Relaxed structures from a DFT study of an O vacancy near the interface of amorphous Al2O3 on β-Ga2O3(-201)

They can include metastable forms and reference structures, such as a clean host or a free molecule. Learned potentials proposed many of the starting structures, and made any amorphous part.

A reaction's end (Al48Ga60HO161, charge +1), relaxed in r2SCAN:
270
Lattice="10.5862 0 0 0.3246 10.5813 0 0 0 25.3893" pbc="T T T"
Al 0.467 9.921 0.028
Ga 5.972 8.671 0.123
Ga 3.681 6.65 0.213
Ga 9.882 2.247 0.348
Ga 7.834 0.134 0.423
Ga 1.693 4.228 0.436
O 3.38 4.848 0.82
O 5.449 6.935 0.787
O 7.606 9.067 1.039
O 0.987 2.666 1.087
O 0.401 5.507 1.075
O 4.765 9.943 1.102
O 9.595 0.461 1.181
O 3.883 1.902 1.234
O 6.208 4.008 1.154
O 8.39 6.126 1.163
O 6.654 1.423 1.262
O 2.614 7.682 1.284
O 10.491 8.483 1.312
O 1.852 10.42 1.313
O 8.819 3.377 1.413
Ga 6.461 5.875 2.017
Ga 4.344 3.753 2.079
Ga 2.081 1.593 2.226
Ga 1.042 7.176 2.239
Ga 8.693 8.015 2.185
Ga 3.217 9.268 2.16
Ga 5.073 0.783 2.411
Ga 7.274 2.889 2.474
Ga 9.385 4.938 2.475
Ga 10.845 10.104 2.628
O 4.943 5.299 3.128
O 2.77 3.2 3.166
O 7.125 7.351 3.16
O 3.321 0.379 3.295
O 5.508 2.518 3.327
O 9.897 6.707 3.26
O 7.668 4.63 3.355
O 2.072 6.027 3.43
O 4.289 8.186 3.421
O 1.493 8.825 3.408
O 0.632 1.068 3.49
O 9.263 9.437 3.462
O 6.455 10.252 3.515
O 8.324 1.761 3.604
O 10.521 3.925 3.577
Ga 3.787 6.491 3.943
Ga 5.991 8.529 4.01
Ga 10.011 2.256 4.145
Ga 1.662 4.35 4.06
Ga 7.797 0.094 4.153
Ga 3.193 0.526 5.145
Ga 9.755 6.883 5.125
Ga 5.378 2.65 5.178
Ga 7.558 4.771 5.198
Ga 1.385 8.956 5.242
O 4.89 0.968 5.726
O 9.258 5.213 5.737
O 7.068 3.09 5.76
O 0.844 7.287 5.753
O 3.065 9.444 5.763
O 4.227 3.843 5.936
O 1.49 4.493 5.929
O 6.411 5.974 5.931
O 3.665 6.613 5.858
O 5.866 8.719 5.9
O 7.688 0.261 5.999
O 2.056 1.718 5.954
O 9.865 2.389 5.997
O 8.613 8.057 5.953
O 10.796 10.166 5.986
Ga 2.671 3.259 6.95
Ga 4.851 5.397 6.916
Ga 1.902 6.237 6.946
Ga 7.057 7.491 6.949
Ga 4.103 8.36 6.934
Ga 0.506 1.136 6.975
Ga 8.107 2.029 7.005
Ga 10.285 4.145 6.978
Ga 9.238 9.588 6.98
Ga 6.257 10.485 6.965
O 9.316 0.777 8.007
O 6.545 1.45 8.014
O 0.912 2.902 7.982
O 8.733 3.566 8.031
O 3.108 5.029 7.972
O 0.357 5.655 8.015
O 5.284 7.136 7.963
O 2.537 7.777 7.966
O 7.466 9.235 7.992
O 4.727 9.894 7.997
O 1.538 0.072 8.227
O 3.698 2.2 8.195
O 5.892 4.353 8.195
O 8.085 6.433 8.224
O 10.266 8.536 8.24
Ga 5.381 2.679 8.711
Ga 3.239 0.51 8.755
Ga 7.579 4.768 8.799
Ga 9.785 6.849 8.788
Ga 1.389 8.962 8.768
Ga 0.777 3.052 9.829
Ga 2.972 5.174 9.828
Ga 5.177 7.271 9.818
Ga 7.376 9.35 9.843
Ga 9.22 0.894 9.852
O 0.314 1.368 10.413
O 2.472 3.493 10.384
O 4.662 5.613 10.416
O 6.864 7.688 10.427
O 9.038 9.821 10.458
O 3.152 0.654 10.627
O 5.262 2.817 10.592
O 10.208 4.226 10.643
O 4.029 8.454 10.627
O 1.27 9.095 10.636
O 8.043 2.067 10.674
O 7.463 4.875 10.677
O 1.832 6.345 10.672
O 9.675 6.987 10.662
O 6.246 10.573 10.653
Ga 6.412 1.612 11.506
Ga 1.345 0.281 11.634
Ga 3.496 2.445 11.619
Ga 4.66 9.981 11.626
Ga 8.676 3.651 11.668
Ga 5.679 4.579 11.677
Ga 0.267 5.759 11.683
Ga 7.899 6.652 11.714
Ga 2.473 7.875 11.662
Ga 10.111 8.722 11.672
O 1.998 1.808 12.644
O 4.124 3.97 12.642
O 10.692 10.291 12.634
O 4.777 1.206 12.688
O 6.909 3.274 12.726
O 6.336 6.073 12.712
O 8.537 8.197 12.668
O 2.883 9.621 12.663
O 9.642 2.5 12.844
O 9.117 5.425 12.766
O 0.704 7.536 12.792
O 5.768 8.988 12.843
O 1.283 4.653 12.853
O 3.5 6.865 12.946
Ga 9.021 0.785 13.292
Ga 0.762 2.961 13.368
Ga 2.957 5.168 13.442
Ga 5.209 7.337 13.448
Ga 7.494 9.542 13.362
H 6.788 1.264 14
Al 2.763 9.729 14.43
Al 4.546 1.21 14.462
Al 6.919 3.511 14.504
Al 9.153 5.547 14.585
Al 0.568 7.66 14.606
O 6.354 1.697 14.795
O 4.42 10.162 14.904
O 8.565 3.924 15.031
O 1.293 0.268 15.138
O 0.196 5.996 15.112
O 9.06 0.976 15.18
O 0.723 2.925 15.2
O 5.67 4.54 15.22
O 2.164 8.245 15.17
O 2.878 5.068 15.255
O 8.014 6.703 15.319
O 5.337 7.405 15.301
O 7.276 9.539 15.252
O 3.536 2.335 15.355
O 9.989 8.772 15.408
Al 6.433 6.124 15.947
Al 1.83 1.742 16.02
Al 4.045 3.932 16.108
Al 5.567 9.084 16.141
Al 10.536 10.376 16.14
Al 7.348 0.639 16.195
Al 9.629 2.752 16.172
Al 1.354 5.177 16.441
Al 8.469 8.293 16.43
O 7.884 2.322 16.929
O 5.618 0.209 16.983
Al 2.345 8.329 16.985
O 0.091 1.399 17.112
O 10.476 4.183 17.167
O 3.961 9.083 17.241
O 1.502 6.795 17.341
O 6.744 8.109 17.331
O 8.713 10.219 17.302
O 2.647 4.181 17.421
O 6.922 5.268 17.399
O 1.049 9.492 17.439
O 2.592 1.068 17.544
O 5.087 3.512 17.654
O 9.309 7.186 17.702
Al 4.087 0.173 17.899
Al 6.962 3.403 18.073
Al 1.061 0.454 18.295
Al 8.228 5.921 18.368
Al 3.804 4.102 18.728
Al 0.327 7.402 18.7
Al 7.788 0.481 18.901
Al 10.225 4.078 18.906
O 8.467 4.216 18.952
O 6.643 1.888 19.14
Al 6.621 8.236 19.121
O 10.694 5.724 19.55
O 4.387 0.426 19.646
O 2.104 7.894 19.607
O 4.169 5.546 19.657
O 7.49 6.778 19.723
O 4.918 8.316 19.705
O 7.533 9.59 19.748
O 0.475 2.845 19.842
O 9.151 0.663 19.923
O 10.302 8.567 19.926
O 1.17 0.158 19.957
O 3.489 2.913 19.991
Al 3.601 7.158 20.121
Al 5.228 2.049 20.27
Al 1.944 3.045 20.819
Al 1.238 9.087 20.85
Al 4.421 9.697 20.787
Al 10.539 1.251 20.926
O 5.821 3.699 20.949
Al 9.069 9.564 20.905
Al 5.032 5.278 21.334
Al 0.327 5.795 21.304
Al 7.989 6.471 21.404
O 1.668 4.636 21.662
O 9.243 5.211 21.833
O 4.086 6.837 21.802
O 2.921 9.406 21.759
O 8.654 8.003 21.939
O 10.612 10.21 21.935
O 5.412 1.451 21.962
O 1.573 1.803 21.957
O 0.912 7.3 21.993
O 6.407 6.219 22.074
O 5.547 9.295 22.078
O 9.503 2.188 22.243
O 8.151 10.523 22.329
Al 6.163 0.044 22.748
O 4.291 4.377 22.75
Al 5.613 3.111 22.756
Al 5.483 7.622 22.829
Al 8.896 3.714 22.901
Al 9.263 0.628 23.229
Al 2.653 4.74 23.166
O 7.195 3.683 23.484
Al 3.104 9.392 23.554
Al 1.74 1.702 23.683
Al 0.982 7.351 23.729
Al 8.628 8.268 23.69
O 6.917 7.943 23.995
O 3.057 0.512 24.098
O 2.064 3.39 24.15
O 2.195 6.111 24.212
O 9.871 7.02 24.241
O 4.267 8.139 24.187
O 1.528 8.933 24.26
O 0.24 1.01 24.364
O 5.273 2.397 24.401
O 9.757 4.127 24.413
O 9.415 9.708 24.412
O 6.198 10.478 24.502
O 8.262 1.656 24.679
Al 4.489 0.954 25.143
Al 6.819 2.865 25.143
Al 9.585 5.64 25.3

A reaction's end (Al48Ga60HO161, charge +1), relaxed in r2SCAN:
270
Lattice="10.5862 0 0 0.3246 10.5813 0 0 0 25.3893" pbc="T T T"
Al 0.462 9.93 0.023
Ga 5.972 8.676 0.12
Ga 3.68 6.654 0.205
Ga 9.882 2.252 0.341
Ga 7.832 0.138 0.416
Ga 1.692 4.233 0.432
O 3.378 4.854 0.825
O 5.447 6.939 0.788
O 7.602 9.074 1.043
O 0.985 2.673 1.091
O 0.398 5.511 1.074
O 4.764 9.944 1.104
O 9.594 0.465 1.181
O 3.882 1.906 1.234
O 6.21 4.014 1.156
O 8.389 6.129 1.163
O 6.654 1.425 1.267
O 2.615 7.683 1.284
O 10.49 8.485 1.312
O 1.85 10.424 1.313
O 8.823 3.378 1.415
Ga 6.461 5.879 2.012
Ga 4.343 3.757 2.078
Ga 2.081 1.596 2.222
Ga 1.044 7.174 2.232
Ga 8.695 8.018 2.179
Ga 3.217 9.269 2.154
Ga 5.073 0.786 2.404
Ga 7.275 2.892 2.47
Ga 9.39 4.935 2.469
Ga 10.847 10.105 2.624
O 4.947 5.3 3.132
O 2.774 3.199 3.171
O 7.127 7.351 3.158
O 3.321 0.379 3.293
O 5.51 2.521 3.328
O 9.903 6.703 3.255
O 7.674 4.628 3.359
O 2.073 6.029 3.436
O 4.284 8.187 3.423
O 1.495 8.824 3.406
O 0.635 1.068 3.493
O 9.265 9.44 3.459
O 6.451 10.257 3.517
O 8.325 1.77 3.607
O 10.523 3.928 3.584
Ga 3.79 6.49 3.945
Ga 5.99 8.531 3.997
Ga 7.797 0.1 4.136
Ga 10.015 2.258 4.144
Ga 1.667 4.35 4.062
Ga 3.191 0.524 5.139
Ga 9.774 6.863 5.115
Ga 5.378 2.651 5.175
Ga 7.568 4.754 5.199
Ga 1.401 8.947 5.238
O 4.887 0.969 5.724
O 9.263 5.205 5.747
O 7.067 3.079 5.773
O 0.854 7.282 5.759
O 3.075 9.442 5.772
O 4.231 3.84 5.943
O 1.499 4.487 5.933
O 6.414 5.95 5.939
O 3.674 6.611 5.866
O 8.625 8.039 5.926
O 5.87 8.71 5.891
O 7.694 0.259 5.986
O 2.063 1.712 5.963
O 9.87 2.384 6
O 10.815 10.163 5.98
Ga 4.856 5.385 6.933
Ga 1.914 6.231 6.948
Ga 7.069 7.467 6.915
Ga 4.111 8.351 6.939
Ga 9.26 9.574 6.934
Ga 6.255 10.483 6.937
Ga 0.512 1.133 6.982
Ga 8.11 2.017 7.01
Ga 2.68 3.252 6.956
Ga 10.293 4.133 6.979
O 7.489 9.213 7.92
O 9.315 0.769 8.005
O 6.553 1.415 8.035
O 0.92 2.897 7.985
O 8.737 3.557 8.039
O 3.119 5.027 7.977
O 0.372 5.639 8.017
O 5.294 7.137 7.974
O 2.543 7.776 7.979
O 4.75 9.887 8.01
O 1.543 0.064 8.231
O 3.714 2.19 8.2
O 5.898 4.334 8.211
O 8.093 6.433 8.227
O 10.265 8.521 8.23
Ga 5.399 2.656 8.739
Ga 3.243 0.501 8.751
Ga 7.584 4.765 8.808
Ga 9.804 6.827 8.79
Ga 1.384 8.957 8.78
Ga 7.531 9.233 9.72
Ga 0.786 3.062 9.833
Ga 2.985 5.174 9.835
Ga 5.171 7.296 9.832
Ga 9.205 0.918 9.853
O 0.309 1.375 10.396
O 2.487 3.491 10.375
O 4.675 5.622 10.416
O 6.878 7.689 10.419
O 9.09 9.809 10.428
O 3.165 0.653 10.628
O 5.278 2.756 10.617
O 10.211 4.232 10.64
O 1.279 9.098 10.649
O 8.029 2.061 10.704
O 7.468 4.873 10.685
O 1.832 6.34 10.669
O 9.68 6.987 10.665
O 4.029 8.468 10.675
O 6.392 10.454 10.739
H 6.517 9.828 11.498
Ga 3.502 2.455 11.629
Ga 1.289 0.306 11.652
Ga 6.444 1.675 11.68
Ga 8.687 3.661 11.688
Ga 5.689 4.599 11.699
Ga 0.271 5.752 11.697
Ga 7.917 6.648 11.73
Ga 2.451 7.855 11.679
Ga 10.12 8.725 11.699
Ga 4.479 10.01 11.753
O 1.986 1.821 12.62
O 4.13 3.982 12.629
O 10.672 10.307 12.636
O 4.783 1.171 12.699
O 6.905 3.295 12.747
O 6.336 6.112 12.691
O 8.534 8.203 12.662
O 2.838 9.632 12.708
O 9.657 2.505 12.842
O 9.124 5.415 12.774
O 0.709 7.532 12.801
O 5.812 9.038 12.8
O 1.304 4.654 12.851
O 3.516 6.879 12.95
Ga 8.99 0.809 13.314
Ga 0.771 2.969 13.394
Ga 5.228 7.374 13.445
Ga 2.973 5.178 13.459
Ga 7.573 9.574 13.454
Al 4.677 1.208 14.539
Al 2.773 9.743 14.489
Al 6.895 3.389 14.567
Al 9.14 5.514 14.608
Al 0.563 7.653 14.629
O 6.329 1.735 14.936
O 4.451 10.146 14.903
O 8.553 3.893 15.05
O 0.191 5.982 15.111
O 1.292 0.279 15.152
O 9.076 1.003 15.187
O 0.74 2.944 15.219
O 5.668 4.538 15.202
O 2.16 8.243 15.184
O 3.536 2.317 15.345
O 2.887 5.066 15.262
O 8.012 6.694 15.311
O 5.35 7.41 15.288
O 7.274 9.512 15.281
O 9.979 8.775 15.4
Al 6.431 6.092 15.916
Al 1.851 1.748 16.025
Al 7.313 0.699 16.144
Al 4.061 3.91 16.098
Al 9.631 2.745 16.199
Al 5.566 9.073 16.167
Al 10.503 10.385 16.162
Al 1.35 5.156 16.445
Al 8.454 8.312 16.439
O 5.615 0.169 17.027
O 7.94 2.308 17.016
Al 2.333 8.317 17.004
O 0.099 1.401 17.124
O 10.464 4.188 17.18
O 3.945 9.07 17.247
O 1.489 6.783 17.344
O 6.738 8.1 17.341
O 8.71 10.231 17.264
O 2.639 4.159 17.416
O 6.92 5.264 17.388
O 1.034 9.483 17.445
O 2.597 1.057 17.551
O 5.087 3.519 17.657
O 9.3 7.197 17.703
Al 4.082 0.158 17.919
Al 6.964 3.411 18.09
Al 1.063 0.448 18.291
Al 8.205 5.94 18.363
Al 3.798 4.106 18.72
Al 0.312 7.408 18.696
Al 7.785 0.514 18.856
Al 10.207 4.094 18.916
O 8.452 4.248 18.98
Al 6.616 8.258 19.122
O 6.624 1.902 19.155
O 10.692 5.737 19.555
O 2.102 7.909 19.6
O 4.369 0.435 19.665
O 4.16 5.553 19.655
O 7.475 6.795 19.723
O 4.912 8.331 19.709
O 7.533 9.616 19.727
O 9.139 0.677 19.908
O 0.459 2.862 19.852
O 10.296 8.576 19.924
O 1.163 0.168 19.957
O 3.482 2.926 19.994
Al 3.597 7.167 20.114
Al 5.214 2.056 20.276
Al 1.935 3.056 20.817
Al 1.228 9.099 20.846
Al 4.408 9.704 20.795
Al 10.526 1.265 20.912
Al 9.056 9.586 20.882
O 5.811 3.71 20.959
Al 5.024 5.288 21.333
Al 0.322 5.807 21.305
Al 7.983 6.481 21.397
O 1.661 4.646 21.667
O 9.238 5.224 21.839
O 4.08 6.849 21.799
O 2.909 9.414 21.764
O 8.645 8.016 21.929
O 10.601 10.225 21.928
O 5.401 1.464 21.973
O 1.568 1.813 21.954
O 0.909 7.311 21.994
O 6.402 6.227 22.075
O 5.536 9.305 22.087
O 9.495 2.198 22.242
O 8.142 10.532 22.328
Al 6.157 0.056 22.747
Al 5.607 3.126 22.757
O 4.288 4.395 22.76
Al 5.479 7.628 22.825
Al 8.892 3.725 22.898
Al 9.259 0.635 23.218
Al 2.647 4.747 23.165
O 7.192 3.694 23.488
Al 3.1 9.397 23.555
Al 1.737 1.707 23.677
Al 0.978 7.359 23.728
Al 8.623 8.28 23.677
O 6.915 7.951 23.994
O 3.053 0.518 24.1
O 2.063 3.394 24.151
O 2.188 6.116 24.217
O 9.866 7.031 24.24
O 4.263 8.141 24.19
O 1.524 8.939 24.263
O 0.237 1.018 24.363
O 5.27 2.41 24.406
O 9.754 4.132 24.414
O 9.41 9.717 24.41
O 6.197 10.488 24.505
O 8.258 1.665 24.681
Al 4.486 0.965 25.137
Al 6.819 2.874 25.138
Al 9.582 5.649 25.294

A reaction's end (Al48Ga60HO161, charge +1), relaxed in r2SCAN:
270
Lattice="10.5862 0 0 0.3246 10.5813 0 0 0 25.3893" pbc="T T T"
Al 0.463 9.93 0.026
Ga 5.973 8.675 0.122
Ga 3.68 6.655 0.212
Ga 9.88 2.252 0.344
Ga 7.831 0.138 0.418
Ga 1.69 4.233 0.436
O 3.377 4.854 0.823
O 5.448 6.939 0.789
O 7.603 9.073 1.042
O 0.984 2.672 1.09
O 0.397 5.512 1.076
O 4.765 9.946 1.104
O 9.593 0.465 1.18
O 3.882 1.907 1.235
O 6.207 4.013 1.156
O 8.388 6.13 1.164
O 6.653 1.426 1.265
O 2.613 7.686 1.286
O 10.488 8.488 1.314
O 1.85 10.425 1.314
O 8.819 3.38 1.415
Ga 6.459 5.879 2.017
Ga 4.343 3.756 2.078
Ga 2.079 1.597 2.225
Ga 1.04 7.18 2.239
Ga 8.691 8.02 2.185
Ga 3.216 9.272 2.159
Ga 5.073 0.785 2.409
Ga 7.273 2.891 2.474
Ga 9.384 4.941 2.474
Ga 10.843 10.107 2.627
O 4.942 5.302 3.129
O 2.769 3.203 3.167
O 7.124 7.354 3.162
O 3.32 0.382 3.295
O 5.507 2.521 3.329
O 9.895 6.711 3.262
O 7.667 4.632 3.356
O 2.069 6.031 3.433
O 4.286 8.191 3.424
O 1.491 8.829 3.409
O 0.63 1.071 3.492
O 9.263 9.441 3.465
O 6.453 10.256 3.52
O 8.321 1.765 3.609
O 10.518 3.929 3.581
Ga 3.785 6.494 3.941
Ga 5.99 8.532 4.011
Ga 10.01 2.259 4.145
Ga 1.661 4.353 4.059
Ga 7.796 0.098 4.154
Ga 3.194 0.528 5.144
Ga 9.754 6.884 5.126
Ga 5.378 2.651 5.178
Ga 7.557 4.772 5.198
Ga 1.384 8.958 5.242
O 4.889 0.97 5.731
O 9.256 5.215 5.743
O 7.066 3.092 5.765
O 0.843 7.29 5.756
O 3.064 9.447 5.767
O 4.226 3.844 5.935
O 1.489 4.493 5.929
O 6.411 5.975 5.933
O 3.665 6.615 5.858
O 5.866 8.722 5.903
O 7.687 0.263 6.003
O 2.055 1.719 5.955
O 9.863 2.389 6
O 8.613 8.058 5.959
O 10.796 10.166 5.993
Ga 2.67 3.26 6.948
Ga 4.85 5.398 6.914
Ga 1.903 6.236 6.943
Ga 4.105 8.36 6.933
Ga 0.506 1.138 6.977
Ga 8.106 2.028 7.007
Ga 10.285 4.143 6.979
Ga 7.055 7.493 6.951
Ga 9.237 9.59 6.984
Ga 6.258 10.486 6.967
O 9.312 0.777 8.015
O 6.546 1.45 8.023
O 0.911 2.901 7.985
O 8.733 3.562 8.036
O 3.109 5.029 7.972
O 0.358 5.653 8.012
O 5.285 7.138 7.966
O 2.54 7.777 7.964
O 7.466 9.239 8.001
O 4.731 9.894 8.002
O 1.538 0.074 8.229
O 3.696 2.201 8.193
O 5.89 4.355 8.193
O 8.083 6.434 8.224
O 10.265 8.536 8.244
Ga 3.24 0.512 8.75
Ga 5.378 2.681 8.708
Ga 7.577 4.768 8.791
Ga 9.786 6.846 8.779
Ga 1.391 8.96 8.759
Ga 0.779 3.049 9.833
Ga 2.975 5.169 9.83
Ga 5.178 7.273 9.822
Ga 9.216 0.889 9.861
Ga 7.377 9.355 9.853
O 0.314 1.362 10.417
O 2.474 3.49 10.389
O 4.663 5.614 10.42
O 6.868 7.688 10.429
O 9.043 9.812 10.47
O 3.157 0.654 10.622
O 5.253 2.824 10.586
O 10.205 4.223 10.64
O 4.035 8.46 10.629
O 1.277 9.094 10.629
O 8.052 2.035 10.732
O 7.463 4.87 10.669
O 1.831 6.348 10.659
O 9.673 6.98 10.655
O 6.273 10.571 10.706
Ga 6.383 1.647 11.543
Ga 1.376 0.279 11.612
Ga 3.501 2.441 11.633
Ga 10.124 8.707 11.647
Ga 4.662 9.99 11.641
Ga 8.671 3.653 11.676
Ga 5.68 4.574 11.685
Ga 0.27 5.756 11.675
Ga 7.9 6.621 11.691
Ga 2.477 7.874 11.655
O 1.995 1.809 12.634
O 4.128 3.967 12.641
O 10.718 10.27 12.62
O 4.785 1.193 12.694
O 6.914 3.257 12.717
O 6.334 6.072 12.701
O 8.556 8.167 12.658
O 2.893 9.622 12.662
O 9.701 2.545 12.849
O 1.3 4.672 12.845
O 9.114 5.406 12.762
O 0.699 7.532 12.782
O 5.732 8.93 12.847
O 3.478 6.854 12.943
H 7.683 0.279 12.951
Ga 9.257 0.857 13.373
Ga 0.821 2.996 13.392
Ga 2.968 5.158 13.453
Ga 5.173 7.283 13.468
Ga 7.42 9.302 13.457
Al 2.789 9.738 14.437
Al 4.679 1.206 14.511
Al 6.899 3.369 14.531
Al 9.143 5.504 14.59
Al 0.568 7.645 14.605
O 6.342 1.711 14.919
O 4.453 10.15 14.915
O 8.556 3.879 15.045
O 1.291 0.262 15.127
O 0.193 5.975 15.104
O 9.069 0.96 15.177
O 0.741 2.925 15.217
O 5.679 4.515 15.197
O 2.167 8.244 15.16
O 3.542 2.308 15.341
O 2.889 5.052 15.258
O 8.014 6.688 15.302
O 5.343 7.375 15.31
O 7.275 9.505 15.258
O 9.983 8.758 15.399
Al 6.441 6.063 15.914
Al 1.86 1.722 16.005
Al 7.301 0.686 16.137
Al 4.066 3.897 16.096
Al 9.645 2.759 16.218
Al 5.553 9.057 16.171
Al 10.498 10.355 16.188
Al 1.364 5.16 16.445
Al 8.467 8.289 16.45
O 5.63 0.152 17.029
O 7.955 2.288 17.013
Al 2.339 8.318 16.975
O 0.095 1.384 17.115
O 10.478 4.183 17.183
O 3.951 9.061 17.248
O 8.717 10.214 17.247
O 1.501 6.786 17.335
O 6.751 8.099 17.338
O 2.652 4.166 17.418
O 6.937 5.25 17.387
O 1.042 9.477 17.445
O 2.599 1.047 17.541
O 5.097 3.51 17.654
O 9.312 7.183 17.705
Al 4.089 0.153 17.915
Al 6.974 3.399 18.086
Al 1.07 0.447 18.293
Al 8.216 5.928 18.37
Al 3.811 4.104 18.721
Al 0.333 7.403 18.702
Al 7.794 0.509 18.852
Al 10.221 4.09 18.922
O 8.466 4.235 18.977
Al 6.623 8.253 19.121
O 6.632 1.896 19.15
O 10.703 5.731 19.557
O 2.102 7.894 19.609
O 4.375 0.432 19.66
O 4.173 5.551 19.653
O 7.482 6.789 19.722
O 4.918 8.328 19.706
O 7.544 9.611 19.72
O 0.474 2.853 19.848
O 9.152 0.674 19.896
O 10.301 8.572 19.922
O 1.173 0.161 19.956
O 3.49 2.922 19.992
Al 3.605 7.163 20.115
Al 5.222 2.053 20.275
Al 1.946 3.052 20.82
Al 4.414 9.702 20.795
Al 10.535 1.26 20.913
Al 1.234 9.092 20.851
Al 9.062 9.583 20.883
O 5.819 3.705 20.957
Al 5.031 5.284 21.334
Al 0.329 5.804 21.309
Al 7.988 6.48 21.401
O 1.667 4.643 21.667
O 9.243 5.222 21.837
O 4.087 6.845 21.798
O 2.915 9.41 21.765
O 8.648 8.016 21.93
O 10.605 10.223 21.926
O 5.403 1.459 21.97
O 1.574 1.809 21.955
O 0.909 7.311 21.997
O 6.407 6.225 22.076
O 5.545 9.301 22.082
O 9.5 2.197 22.238
O 8.147 10.536 22.32
Al 6.161 0.053 22.748
Al 5.611 3.12 22.758
O 4.291 4.389 22.756
Al 5.482 7.627 22.827
Al 8.894 3.722 22.899
Al 9.261 0.635 23.22
Al 2.652 4.745 23.169
O 7.194 3.691 23.487
Al 3.102 9.396 23.557
Al 1.739 1.707 23.68
Al 0.98 7.358 23.733
Al 8.626 8.277 23.681
O 6.917 7.949 23.995
O 3.056 0.517 24.101
O 2.064 3.394 24.152
O 2.192 6.117 24.216
O 9.867 7.028 24.241
O 4.265 8.142 24.189
O 1.525 8.939 24.264
O 0.238 1.016 24.362
O 5.272 2.406 24.405
O 9.755 4.132 24.414
O 9.411 9.716 24.408
O 6.2 10.486 24.503
O 8.26 1.663 24.679
Al 4.489 0.962 25.142
Al 6.82 2.873 25.142
Al 9.582 5.647 25.298
